Relaxed structures from a DFT study of Ga on S's site in free-standing monolayer 2H-MoS2

They can include metastable forms and reference structures, such as a clean host or a free molecule. Learned potentials proposed many of the starting structures, and made any amorphous part.

A slab (GaMo36S71, charge -2, net moment 1 μB), relaxed in HSE06:
108
Lattice="18.902 0 0 -9.451 16.3696 0 0 0 19" pbc="T T F"
S 0 1.823 7.572
S 3.201 1.801 7.58
S 6.32 1.812 7.633
S 9.451 1.814 7.645
S 12.582 1.813 7.632
S 15.701 1.802 7.579
S 4.732 4.55 7.634
S 7.879 4.549 7.649
S 11.023 4.549 7.649
S -1.576 4.563 7.594
S 1.575 4.562 7.595
S 14.17 4.551 7.633
S -3.152 7.28 7.641
S 0 7.275 7.637
S 3.152 7.279 7.642
S -6.299 12.735 7.647
S -3.144 12.723 7.648
S 0 12.722 7.649
S 3.144 12.723 7.648
S 6.3 12.736 7.647
S -4.702 15.446 7.625
S -1.566 15.448 7.641
S 1.566 15.449 7.641
S 4.703 15.447 7.625
S -7.86 15.463 7.601
S 7.862 15.463 7.601
S 6.302 7.283 7.654
S 9.451 7.284 7.659
S 12.6 7.283 7.654
S -4.726 10.006 7.656
S -1.574 10.002 7.65
S 1.574 10.001 7.65
S 4.726 10.006 7.656
S 7.877 10.014 7.66
S 11.025 10.014 7.66
S 9.451 12.747 7.651
Mo 0.002 0.039 9.112
Mo 1.614 2.691 9.079
Mo 17.287 2.694 9.078
Mo 3.174 0.01 9.154
Mo 15.729 0.011 9.154
Mo 4.736 2.718 9.164
Mo 7.879 2.724 9.191
Mo 11.023 2.724 9.191
Mo 14.166 2.718 9.164
Mo -3.145 5.449 9.168
Mo -0.001 5.439 9.161
Mo 3.144 5.448 9.168
Mo 6.3 5.456 9.191
Mo 9.451 5.458 9.199
Mo 12.601 5.457 9.191
Mo -4.722 8.185 9.199
Mo -1.572 8.18 9.19
Mo 1.573 8.18 9.19
Mo 4.722 8.184 9.199
Mo 7.875 8.192 9.205
Mo 11.027 8.192 9.205
Mo -6.298 10.922 9.203
Mo -3.146 10.911 9.2
Mo 0 10.908 9.199
Mo 3.147 10.911 9.2
Mo 6.299 10.922 9.202
Mo 9.451 10.929 9.203
Mo -4.717 13.641 9.188
Mo -1.571 13.635 9.195
Mo 1.572 13.635 9.195
Mo 4.717 13.642 9.188
Mo -7.872 13.664 9.182
Mo 7.873 13.665 9.182
Mo -3.139 16.362 9.181
Mo 0 16.363 9.192
Mo 3.14 16.362 9.181
S 3.115 1.811 10.703
S 6.294 1.812 10.729
S 9.451 1.813 10.739
S 12.609 1.812 10.728
S 15.787 1.812 10.702
S -1.556 4.468 10.686
S 1.555 4.467 10.686
S 4.711 4.532 10.717
S 7.871 4.543 10.74
S 11.031 4.543 10.74
S 14.19 4.533 10.717
S 0 7.244 10.724
S -3.139 7.254 10.734
S 3.139 7.254 10.734
S 6.296 7.272 10.745
S 9.451 7.278 10.749
S 12.606 7.272 10.745
S -4.723 10.004 10.747
S -1.572 9.992 10.745
S 1.573 9.992 10.744
S 4.723 10.004 10.747
S 7.876 10.017 10.75
S -3.149 12.732 10.743
S 0 12.727 10.745
S 3.149 12.732 10.743
S -6.303 12.756 10.739
S 6.304 12.756 10.738
S 9.451 12.771 10.734
S -7.89 15.536 10.703
S -4.726 15.468 10.721
S -1.575 15.457 10.738
S 1.576 15.457 10.738
S 4.727 15.468 10.72
S 7.891 15.537 10.702
S 11.027 10.017 10.75
Ga -0.001 1.9 11.428

A slab (GaMo36S71, charge +1), relaxed in rev-vdW-DF2:
108
Lattice="19.0201 0 0 -9.5101 16.4719 0 0 0 19" pbc="T T F"
S 0 1.831 7.237
S 3.177 1.851 7.306
S 15.853 1.854 7.311
S -1.604 4.562 7.311
S 1.606 4.566 7.306
S -7.94 15.541 7.307
S 7.944 15.544 7.306
S 6.343 1.841 7.374
S 9.512 1.837 7.385
S 12.683 1.84 7.373
S 4.765 4.579 7.373
S 7.929 4.579 7.39
S 11.095 4.579 7.39
S 14.26 4.579 7.374
S -3.177 7.314 7.373
S 0.001 7.322 7.354
S 3.181 7.315 7.373
S 6.347 7.32 7.39
S 9.512 7.32 7.396
S 12.677 7.32 7.39
S -4.759 10.061 7.385
S -1.587 10.063 7.373
S 1.591 10.063 7.373
S 4.763 10.062 7.385
S 7.929 10.061 7.39
S 11.095 10.061 7.39
S -6.348 12.805 7.374
S -3.172 12.808 7.373
S 0.002 12.811 7.374
S 3.176 12.809 7.373
S 6.351 12.806 7.373
S 9.513 12.802 7.373
S -4.75 15.554 7.354
S -1.582 15.561 7.373
S 1.587 15.561 7.373
S 4.755 15.556 7.355
Mo 0.004 0.056 8.821
Mo -1.533 2.716 8.833
Mo 1.539 2.715 8.82
Mo 3.14 0.018 8.882
Mo 6.332 0.006 8.934
Mo 9.512 0.002 8.945
Mo 12.692 0.006 8.934
Mo 15.886 0.02 8.884
Mo 4.737 2.747 8.931
Mo 14.288 2.746 8.931
Mo -3.159 5.471 8.931
Mo 0 5.45 8.883
Mo 3.163 5.471 8.929
Mo -1.584 8.223 8.934
Mo 1.587 8.222 8.933
Mo -3.171 10.979 8.945
Mo 0.002 10.976 8.94
Mo 3.175 10.979 8.945
Mo -7.935 13.742 8.931
Mo -4.764 13.731 8.934
Mo -1.587 13.728 8.94
Mo 1.591 13.728 8.94
Mo 4.768 13.732 8.933
Mo 7.939 13.744 8.929
Mo 7.922 2.746 8.954
Mo 11.103 2.746 8.953
Mo 6.339 5.488 8.956
Mo 9.512 5.49 8.963
Mo 12.685 5.488 8.956
Mo -4.752 8.229 8.953
Mo 4.755 8.229 8.953
Mo 7.927 8.235 8.963
Mo 11.097 8.235 8.963
Mo -6.342 10.984 8.954
Mo 6.346 10.985 8.953
Mo 9.512 10.983 8.956
S 3.076 1.824 10.449
S 15.947 1.827 10.45
S -1.534 4.495 10.45
S 1.535 4.491 10.446
S -7.966 15.642 10.449
S 7.974 15.643 10.446
S 6.319 1.829 10.507
S 9.513 1.828 10.519
S 12.706 1.828 10.507
S 4.74 4.567 10.509
S 7.922 4.571 10.528
S 11.102 4.571 10.527
S 14.283 4.565 10.509
S -3.155 7.3 10.507
S 0.001 7.276 10.479
S 3.158 7.299 10.506
S 6.336 7.318 10.527
S 9.512 7.32 10.533
S 12.688 7.317 10.527
S -4.751 10.066 10.519
S -1.581 10.054 10.506
S 1.585 10.054 10.505
S 4.755 10.066 10.518
S 7.926 10.072 10.527
S 11.098 10.071 10.528
S -6.349 12.831 10.507
S -3.176 12.818 10.506
S 0.002 12.811 10.506
S 3.181 12.818 10.506
S 6.354 12.833 10.506
S 9.511 12.829 10.509
S -4.79 15.577 10.479
S -1.593 15.56 10.506
S 1.598 15.56 10.506
S 4.795 15.579 10.479
Ga 0.251 1.689 11.763

A slab (GaMo81S161, charge +1), relaxed in r2SCAN+rVV10:
243
Lattice="28.5506 0 0 -14.2753 24.7256 0 0 0 19" pbc="T T F"
S -0.005 1.834 7.276
S 3.179 1.851 7.345
S -1.608 4.563 7.35
S 1.602 4.571 7.342
S -12.704 23.794 7.345
S 12.705 23.8 7.343
S 6.345 1.843 7.42
S 9.517 1.837 7.444
S 19.034 1.837 7.443
S 22.207 1.842 7.419
S 25.381 1.858 7.35
S 4.768 4.582 7.415
S 7.936 4.583 7.442
S 20.616 4.583 7.442
S 23.784 4.584 7.416
S -3.181 7.32 7.419
S -0.002 7.326 7.398
S 3.18 7.321 7.417
S 6.351 7.327 7.441
S 22.2 7.327 7.442
S -4.763 10.07 7.443
S -1.59 10.071 7.429
S 1.589 10.071 7.428
S 4.763 10.07 7.443
S -3.176 12.819 7.445
S 0 12.819 7.441
S 3.175 12.818 7.445
S -1.588 15.567 7.448
S 1.587 15.567 7.448
S 4.762 15.566 7.45
S -9.522 18.312 7.444
S -6.348 18.313 7.446
S -3.174 18.315 7.448
S 0 18.315 7.449
S 3.174 18.315 7.448
S 6.348 18.314 7.445
S 9.522 18.314 7.443
S 12.692 18.31 7.441
S 15.86 18.309 7.442
S -11.112 21.056 7.421
S -7.934 21.06 7.43
S -4.76 21.063 7.442
S -1.587 21.064 7.448
S 1.586 21.064 7.448
S 4.76 21.064 7.441
S 7.934 21.062 7.428
S 11.112 21.059 7.417
S 14.277 21.053 7.416
S -9.513 23.807 7.399
S -6.344 23.814 7.43
S -3.172 23.814 7.446
S 3.173 23.814 7.445
S 6.344 23.814 7.429
S 9.516 23.812 7.398
S 12.69 1.836 7.454
S 15.862 1.836 7.453
S 11.105 4.583 7.455
S 14.276 4.582 7.46
S 17.446 4.583 7.455
S 9.521 7.328 7.456
S 12.691 7.328 7.463
S 15.861 7.328 7.463
S 19.03 7.328 7.456
S 7.935 10.073 7.455
S 11.106 10.073 7.463
S 14.276 10.073 7.466
S 17.446 10.073 7.463
S 20.616 10.073 7.455
S -6.348 12.818 7.454
S 6.348 12.818 7.453
S 9.52 12.819 7.459
S 12.691 12.819 7.463
S 15.861 12.818 7.463
S 19.031 12.819 7.46
S -7.934 15.565 7.454
S -4.762 15.566 7.451
S 7.935 15.566 7.453
S 11.106 15.565 7.455
S 14.276 15.564 7.456
S 17.445 15.564 7.456
S 0 23.814 7.451
Mo 0.004 0.057 8.844
Mo 1.539 2.716 8.841
Mo 3.138 0.019 8.911
Mo 25.415 0.024 8.912
Mo -1.537 2.72 8.862
Mo -0.002 5.451 8.912
Mo 6.329 0.009 8.97
Mo 9.509 0.004 8.996
Mo 12.687 0.003 9.006
Mo 15.864 0.003 9.006
Mo 19.042 0.004 8.995
Mo 22.222 0.009 8.969
Mo 7.921 2.749 8.993
Mo 11.099 2.749 9.007
Mo 14.276 2.749 9.012
Mo 17.453 2.749 9.007
Mo 20.632 2.749 8.992
Mo 23.816 2.75 8.96
Mo 4.736 2.751 8.961
Mo -3.162 5.473 8.961
Mo 3.161 5.471 8.956
Mo 6.339 5.491 8.991
Mo 9.514 5.494 9.008
Mo 12.688 5.495 9.016
Mo 15.863 5.495 9.016
Mo 19.037 5.494 9.008
Mo 22.212 5.491 8.991
Mo -4.754 8.231 8.992
Mo -1.586 8.224 8.969
Mo 1.584 8.222 8.968
Mo 4.753 8.23 8.991
Mo 7.929 8.239 9.007
Mo 11.102 8.241 9.018
Mo 14.276 8.242 9.021
Mo 17.449 8.241 9.018
Mo 20.622 8.239 9.008
Mo -6.343 10.984 9.007
Mo -3.171 10.98 8.995
Mo 0 10.977 8.987
Mo 3.171 10.979 8.994
Mo 6.343 10.984 9.006
Mo 9.517 10.988 9.016
Mo 12.689 10.989 9.021
Mo 15.862 10.989 9.021
Mo 19.034 10.988 9.016
Mo -7.932 13.735 9.012
Mo -4.759 13.733 9.006
Mo -1.586 13.731 9
Mo 1.586 13.73 8.999
Mo 4.759 13.733 9.005
Mo 7.932 13.736 9.011
Mo 11.104 13.737 9.016
Mo 14.275 13.737 9.018
Mo 17.447 13.737 9.017
Mo -9.521 16.486 9.008
Mo -6.348 16.485 9.006
Mo -3.174 16.483 9.004
Mo 0 16.482 9.003
Mo 3.174 16.483 9.004
Mo 6.348 16.485 9.005
Mo 9.521 16.488 9.006
Mo 12.691 16.487 9.008
Mo 15.86 16.486 9.009
Mo -11.11 19.239 8.993
Mo -7.938 19.236 8.996
Mo -4.764 19.234 9.001
Mo -1.588 19.232 9.004
Mo 1.588 19.232 9.003
Mo 4.764 19.234 8.999
Mo 7.939 19.238 8.994
Mo 11.111 19.242 8.991
Mo 14.275 19.238 8.992
Mo -9.532 21.987 8.971
Mo -6.355 21.984 8.988
Mo -3.177 21.982 9.001
Mo 0 21.981 9.004
Mo 3.177 21.982 9
Mo 6.355 21.985 8.987
Mo 9.533 21.99 8.968
Mo 12.704 22 8.956
Mo 15.848 21.996 8.962
S 3.07 1.826 10.467
S 6.313 1.833 10.53
S 22.24 1.832 10.529
S 25.476 1.83 10.465
S -1.536 4.495 10.466
S 1.533 4.488 10.46
S 4.736 4.57 10.527
S 23.814 4.566 10.529
S -3.156 7.297 10.53
S -0.001 7.273 10.5
S 3.154 7.294 10.527
S -1.582 10.049 10.538
S 1.581 10.047 10.537
S 0 12.806 10.55
S -11.12 21.089 10.53
S -7.949 21.078 10.539
S 4.771 21.07 10.55
S 7.951 21.08 10.537
S 11.122 21.094 10.527
S 14.272 21.087 10.527
S -9.561 23.835 10.501
S -6.368 23.818 10.539
S 6.368 23.818 10.538
S 9.562 23.837 10.5
S -12.735 23.901 10.468
S 12.741 23.901 10.46
S 9.503 1.832 10.554
S 12.685 1.831 10.564
S 15.867 1.831 10.564
S 19.05 1.832 10.553
S 7.918 4.575 10.554
S 11.097 4.577 10.567
S 14.276 4.577 10.571
S 17.454 4.576 10.567
S 20.633 4.574 10.554
S 6.333 7.318 10.553
S 9.511 7.323 10.568
S 12.687 7.325 10.575
S 15.864 7.324 10.575
S 19.04 7.322 10.568
S 22.217 7.317 10.554
S -4.751 10.06 10.554
S 4.75 10.059 10.552
S 7.925 10.069 10.566
S 11.1 10.073 10.574
S 14.275 10.073 10.577
S 17.45 10.072 10.575
S 20.625 10.069 10.567
S -6.342 12.816 10.564
S -3.169 12.81 10.555
S 3.169 12.81 10.554
S 6.342 12.816 10.563
S 9.515 12.822 10.57
S 12.688 12.823 10.574
S 15.862 12.823 10.575
S 19.035 12.821 10.571
S -7.933 15.571 10.564
S -4.76 15.567 10.561
S -1.586 15.563 10.557
S 1.587 15.563 10.557
S 4.76 15.567 10.559
S 7.933 15.573 10.563
S 11.104 15.575 10.566
S 14.275 15.575 10.568
S 17.446 15.574 10.567
S -9.524 18.327 10.555
S -6.352 18.322 10.556
S -3.177 18.317 10.558
S 0 18.315 10.558
S 3.177 18.317 10.557
S 6.353 18.323 10.554
S 9.525 18.33 10.552
S 12.691 18.329 10.553
S 15.859 18.328 10.555
S -4.771 21.07 10.551
S -1.59 21.065 10.558
S 1.59 21.065 10.557
S -3.182 23.813 10.556
S 0 23.811 10.56
S 3.183 23.813 10.555
Ga 0.443 1.609 11.724

A slab (GaMo36S71, net moment 1 μB), relaxed in rev-vdW-DF2:
108
Lattice="19.0201 0 0 -9.5101 16.4719 0 0 0 19" pbc="T T F"
S 0 1.844 7.356
S 3.2 1.837 7.398
S 15.82 1.836 7.399
S -1.597 4.578 7.418
S 1.597 4.577 7.419
S -7.945 15.557 7.429
S 7.945 15.558 7.43
S 6.352 1.834 7.468
S 9.51 1.833 7.482
S 12.668 1.833 7.468
S 4.765 4.583 7.472
S 7.929 4.582 7.49
S 11.091 4.582 7.49
S 14.255 4.583 7.471
S -3.177 7.32 7.481
S 0 7.319 7.47
S 3.177 7.319 7.482
S 6.344 7.327 7.498
S 9.51 7.329 7.503
S 12.675 7.327 7.497
S -4.762 10.067 7.496
S -1.588 10.062 7.487
S 1.588 10.062 7.487
S 4.762 10.066 7.497
S 7.928 10.072 7.503
S 11.091 10.072 7.503
S -6.351 12.813 7.486
S -3.171 12.804 7.482
S 0 12.804 7.483
S 3.171 12.804 7.483
S 6.351 12.813 7.487
S 9.51 12.816 7.491
S -4.745 15.548 7.456
S 4.745 15.548 7.457
S -1.581 15.553 7.475
S 1.581 15.552 7.475
Mo 1.589 2.692 8.919
Mo 17.431 2.695 8.918
Mo 3.159 0.018 8.99
Mo 6.338 0.002 9.033
Mo 9.51 -0.001 9.046
Mo 12.682 0.002 9.034
Mo 15.862 0.018 8.991
Mo 0.001 0.088 8.955
Mo 4.75 2.741 9.022
Mo 14.27 2.741 9.022
Mo 0 5.456 9
Mo 3.165 5.472 9.03
Mo 15.855 5.473 9.029
Mo -1.584 8.223 9.046
Mo 1.584 8.223 9.047
Mo -4.759 13.732 9.042
Mo -1.586 13.725 9.047
Mo 1.586 13.725 9.048
Mo 4.759 13.732 9.043
Mo -7.935 13.755 9.045
Mo 7.935 13.755 9.045
Mo 7.924 2.745 9.05
Mo 11.096 2.745 9.05
Mo 6.339 5.49 9.056
Mo 9.51 5.493 9.064
Mo 12.68 5.49 9.055
Mo -4.754 8.233 9.061
Mo 4.753 8.232 9.062
Mo 7.925 8.241 9.071
Mo 11.095 8.241 9.071
Mo -6.344 10.991 9.065
Mo -3.171 10.979 9.057
Mo 0 10.975 9.053
Mo 3.171 10.979 9.058
Mo 6.343 10.991 9.066
Mo 9.51 10.994 9.07
S -1.55 4.479 10.547
S 1.548 4.477 10.547
S 3.11 1.82 10.562
S 6.324 1.827 10.604
S 9.51 1.827 10.617
S 12.697 1.828 10.604
S 15.91 1.821 10.562
S 4.741 4.56 10.604
S 7.921 4.57 10.626
S 11.099 4.57 10.625
S 14.279 4.56 10.603
S -3.159 7.295 10.614
S 0 7.275 10.595
S 3.158 7.295 10.615
S 6.335 7.316 10.632
S 9.51 7.321 10.637
S 12.685 7.316 10.631
S -4.753 10.068 10.629
S -1.583 10.053 10.619
S 1.583 10.053 10.62
S 4.753 10.068 10.629
S 7.924 10.077 10.638
S 11.096 10.077 10.637
S -6.348 12.841 10.618
S -3.175 12.818 10.616
S 0 12.811 10.616
S 3.175 12.818 10.617
S 6.348 12.841 10.619
S 9.51 12.844 10.623
S -4.779 15.576 10.586
S -1.592 15.559 10.609
S 1.592 15.559 10.61
S 4.779 15.576 10.586
S -7.957 15.658 10.564
S 7.959 15.658 10.564
Ga 0.005 1.937 11.644

A slab (GaMo81S161, net moment 1 μB), relaxed in r2SCAN+rVV10:
243
Lattice="28.5506 0 0 -14.2753 24.7256 0 0 0 19" pbc="T T F"
S 0 1.844 7.393
S 3.206 1.833 7.435
S 25.344 1.833 7.435
S 6.362 1.833 7.516
S 9.525 1.832 7.546
S 19.025 1.832 7.546
S 22.189 1.833 7.516
S -1.597 4.588 7.454
S 1.597 4.587 7.454
S 4.769 4.585 7.515
S 7.939 4.583 7.544
S 20.611 4.583 7.544
S 23.781 4.585 7.514
S -3.179 7.326 7.53
S 0 7.329 7.518
S 3.178 7.326 7.53
S -11.112 21.062 7.538
S -7.928 21.055 7.543
S 7.929 21.055 7.543
S 11.113 21.063 7.538
S 14.275 21.064 7.539
S -12.708 23.808 7.469
S -9.504 23.799 7.504
S -6.334 23.805 7.534
S 6.335 23.805 7.534
S 9.504 23.799 7.504
S 12.708 23.808 7.47
S 12.692 1.832 7.559
S 15.859 1.832 7.559
S 11.107 4.583 7.561
S 14.275 4.583 7.567
S 17.443 4.583 7.561
S 6.35 7.331 7.551
S 9.521 7.332 7.566
S 12.691 7.331 7.574
S 15.86 7.331 7.574
S 19.03 7.332 7.566
S 22.201 7.332 7.55
S -4.761 10.074 7.561
S -1.588 10.074 7.55
S 1.588 10.074 7.551
S 4.761 10.074 7.562
S 7.934 10.077 7.572
S 11.105 10.078 7.58
S 14.275 10.079 7.582
S 17.445 10.078 7.579
S 20.617 10.077 7.571
S -6.347 12.821 7.575
S -3.174 12.819 7.568
S 0 12.819 7.565
S 3.174 12.819 7.568
S 6.347 12.821 7.575
S 9.52 12.823 7.581
S 12.69 12.825 7.585
S 15.86 12.825 7.584
S 19.031 12.824 7.581
S -7.934 15.568 7.576
S -4.76 15.565 7.572
S -1.587 15.564 7.57
S 1.587 15.564 7.57
S 4.76 15.565 7.572
S 7.934 15.568 7.576
S 11.106 15.57 7.579
S 14.275 15.571 7.58
S 17.445 15.57 7.579
S -9.522 18.315 7.565
S -6.346 18.31 7.564
S -3.172 18.31 7.566
S 0 18.31 7.567
S 3.172 18.31 7.566
S 6.346 18.31 7.565
S 9.522 18.315 7.565
S 12.692 18.317 7.566
S 15.859 18.317 7.566
S -4.755 21.056 7.554
S -1.585 21.058 7.561
S 1.585 21.058 7.561
S 4.755 21.056 7.554
S -3.167 23.807 7.553
S 0 23.807 7.559
S 3.167 23.807 7.553
Mo 1.593 2.698 8.938
Mo 26.957 2.699 8.938
Mo 3.158 0.017 9.02
Mo 25.393 0.018 9.02
Mo 0 0.085 8.979
Mo 0 5.459 9.03
Mo 6.341 0.003 9.072
Mo 9.515 0 9.1
Mo 12.689 -0.001 9.113
Mo 15.862 -0.001 9.113
Mo 19.035 0 9.1
Mo 22.21 0.003 9.072
Mo 4.752 2.742 9.051
Mo 7.928 2.746 9.092
Mo 11.102 2.747 9.111
Mo 14.275 2.747 9.117
Mo 17.448 2.747 9.111
Mo 20.622 2.746 9.092
Mo 23.799 2.742 9.051
Mo 3.166 5.473 9.059
Mo 6.342 5.489 9.093
Mo 9.515 5.493 9.113
Mo 12.689 5.495 9.124
Mo 15.862 5.495 9.123
Mo 19.035 5.493 9.113
Mo 22.209 5.49 9.092
Mo 25.385 5.473 9.059
Mo -4.754 8.231 9.104
Mo -1.585 8.225 9.087
Mo 1.585 8.225 9.087
Mo 4.754 8.231 9.105
Mo 7.929 8.239 9.119
Mo 11.102 8.242 9.13
Mo 14.275 8.243 9.133
Mo 17.448 8.242 9.129
Mo 20.622 8.239 9.119
Mo -6.343 10.985 9.125
Mo -3.17 10.981 9.116
Mo 0 10.978 9.111
Mo 3.17 10.98 9.116
Mo 6.343 10.985 9.126
Mo 9.516 10.99 9.134
Mo 12.689 10.992 9.139
Mo 15.862 10.992 9.139
Mo 19.034 10.99 9.134
Mo -7.931 13.737 9.133
Mo -4.758 13.733 9.128
Mo -1.586 13.73 9.123
Mo 1.586 13.73 9.124
Mo 4.758 13.733 9.128
Mo 7.931 13.737 9.133
Mo 11.104 13.741 9.138
Mo 14.275 13.742 9.14
Mo 17.447 13.741 9.138
Mo -9.52 16.49 9.129
Mo -6.346 16.485 9.127
Mo -3.173 16.481 9.125
Mo 0 16.48 9.125
Mo 3.173 16.481 9.126
Mo 6.346 16.485 9.127
Mo 9.52 16.49 9.13
Mo 12.69 16.494 9.132
Mo 15.86 16.494 9.132
Mo -11.109 19.246 9.113
Mo -7.934 19.236 9.113
Mo -4.76 19.231 9.117
Mo -1.587 19.229 9.12
Mo 1.587 19.229 9.12
Mo 4.76 19.231 9.117
Mo 7.934 19.236 9.113
Mo 11.109 19.246 9.113
Mo 14.275 19.248 9.115
Mo -12.701 22.008 9.078
Mo -9.523 21.987 9.082
Mo -6.347 21.98 9.099
Mo -3.173 21.978 9.111
Mo 0 21.977 9.116
Mo 3.173 21.978 9.111
Mo 6.348 21.98 9.099
Mo 9.523 21.987 9.083
Mo 12.701 22.008 9.078
S 3.108 1.822 10.576
S 6.321 1.83 10.628
S 22.23 1.83 10.628
S 25.442 1.823 10.575
S -1.548 4.476 10.564
S 1.547 4.476 10.564
S 4.74 4.558 10.623
S 23.811 4.559 10.623
S -3.157 7.288 10.639
S 0 7.273 10.619
S 3.157 7.288 10.639
S -11.116 21.102 10.646
S 11.116 21.102 10.646
S 14.275 21.104 10.648
S -9.546 23.834 10.609
S -6.36 23.817 10.645
S 6.361 23.818 10.645
S 9.547 23.834 10.609
S -12.726 23.915 10.581
S 12.727 23.916 10.581
S 9.506 1.829 10.657
S 12.686 1.83 10.67
S 15.865 1.83 10.669
S 19.044 1.83 10.657
S 7.919 4.57 10.655
S 11.097 4.574 10.672
S 14.275 4.575 10.677
S 17.453 4.574 10.672
S 20.632 4.57 10.655
S 6.334 7.311 10.661
S 9.51 7.319 10.677
S 12.687 7.322 10.685
S 15.864 7.322 10.685
S 19.04 7.319 10.676
S 22.217 7.311 10.661
S -1.582 10.046 10.659
S 1.582 10.046 10.659
S -4.751 10.056 10.671
S 4.751 10.056 10.671
S 7.925 10.066 10.682
S 11.1 10.071 10.69
S 14.275 10.073 10.693
S 17.45 10.071 10.69
S 20.625 10.066 10.682
S -6.342 12.815 10.684
S -3.17 12.809 10.678
S 0 12.806 10.674
S 3.17 12.809 10.678
S 6.342 12.815 10.685
S 9.515 12.822 10.691
S 12.689 12.825 10.695
S 15.862 12.825 10.695
S 19.035 12.822 10.691
S -7.932 15.574 10.685
S -4.759 15.567 10.682
S -1.586 15.563 10.68
S 1.586 15.563 10.68
S 4.759 15.567 10.682
S 7.932 15.574 10.686
S 11.104 15.579 10.689
S 14.275 15.581 10.691
S 17.447 15.579 10.689
S -9.522 18.334 10.674
S -6.349 18.324 10.675
S -3.175 18.317 10.676
S 0 18.315 10.677
S 3.175 18.317 10.677
S 6.349 18.324 10.675
S 9.523 18.334 10.674
S 12.691 18.339 10.676
S 15.86 18.339 10.676
S -7.943 21.08 10.653
S -4.766 21.069 10.664
S -1.589 21.065 10.671
S 1.589 21.065 10.671
S 4.766 21.069 10.664
S 7.943 21.08 10.653
S -3.179 23.812 10.664
S 0 23.81 10.669
S 3.179 23.812 10.664
Ga 0.003 1.989 11.607

A slab (GaMo36S71, charge -1, net moment 2 μB), relaxed in rev-vdW-DF2:
108
Lattice="19.0201 0 0 -9.5101 16.4719 0 0 0 19" pbc="T T F"
S 0 1.83 7.463
S 3.186 1.829 7.5
S 15.835 1.829 7.497
S -1.592 4.59 7.497
S 1.592 4.589 7.499
S 0 7.332 7.54
S -7.916 15.545 7.502
S 7.918 15.544 7.5
S -4.745 15.551 7.543
S 4.746 15.551 7.541
S 6.345 1.831 7.556
S 9.509 1.831 7.568
S 12.675 1.831 7.553
S 4.758 4.577 7.555
S 7.925 4.576 7.572
S 11.093 4.576 7.57
S 14.262 4.577 7.551
S -3.174 7.325 7.553
S 3.174 7.324 7.555
S 6.341 7.321 7.572
S 9.509 7.321 7.577
S 12.679 7.322 7.57
S -4.756 10.066 7.567
S -1.586 10.071 7.558
S 1.586 10.07 7.559
S 4.756 10.066 7.568
S 7.925 10.066 7.572
S 11.095 10.066 7.572
S -6.339 12.808 7.556
S -3.167 12.809 7.56
S 0 12.812 7.561
S 3.167 12.809 7.559
S 6.339 12.807 7.555
S 9.51 12.809 7.555
S -1.581 15.555 7.56
S 1.581 15.555 7.559
Mo 0 0.024 9.019
Mo -1.566 2.735 9.016
Mo 1.566 2.733 9.017
Mo 3.16 0.007 9.084
Mo 6.339 -0.001 9.121
Mo 12.682 -0.001 9.118
Mo 15.862 0.006 9.081
Mo 4.743 2.74 9.108
Mo 7.921 2.742 9.135
Mo 11.099 2.742 9.133
Mo 14.277 2.739 9.104
Mo -3.159 5.483 9.104
Mo -0.001 5.478 9.08
Mo 3.158 5.483 9.107
Mo 6.335 5.488 9.134
Mo 9.51 5.489 9.142
Mo 12.685 5.488 9.131
Mo -4.751 8.234 9.132
Mo -1.583 8.235 9.117
Mo 1.583 8.235 9.118
Mo 4.75 8.234 9.135
Mo 7.923 8.237 9.142
Mo 11.096 8.237 9.142
Mo -6.339 10.986 9.135
Mo -3.168 10.982 9.13
Mo 0 10.981 9.128
Mo 3.168 10.982 9.131
Mo 6.339 10.986 9.135
Mo 9.51 10.988 9.134
Mo -7.926 13.74 9.108
Mo -4.755 13.729 9.121
Mo -1.585 13.726 9.129
Mo 1.585 13.726 9.128
Mo 4.755 13.729 9.119
Mo 7.926 13.741 9.108
Mo 0 16.47 9.131
S 3.094 1.828 10.646
S 15.925 1.828 10.642
S -1.546 4.513 10.642
S 1.543 4.511 10.643
S -7.96 15.625 10.645
S 7.96 15.625 10.644
S 6.319 1.826 10.69
S 9.511 1.827 10.7
S 12.702 1.827 10.686
S 4.732 4.563 10.682
S 7.918 4.571 10.704
S 11.103 4.571 10.702
S 14.288 4.563 10.679
S -3.156 7.304 10.686
S -0.001 7.296 10.669
S 3.155 7.304 10.688
S 6.332 7.317 10.704
S 9.51 7.321 10.709
S 12.688 7.316 10.702
S -4.752 10.067 10.7
S -1.583 10.059 10.693
S 1.582 10.06 10.693
S 4.752 10.068 10.7
S 7.924 10.075 10.704
S 11.096 10.075 10.704
S -6.348 12.832 10.689
S -3.174 12.816 10.695
S 0 12.811 10.696
S 3.174 12.817 10.694
S 6.347 12.833 10.689
S 9.51 12.838 10.683
S -4.776 15.569 10.673
S -1.591 15.558 10.695
S 1.592 15.558 10.693
S 4.777 15.57 10.67
Ga 0.003 1.832 11.537
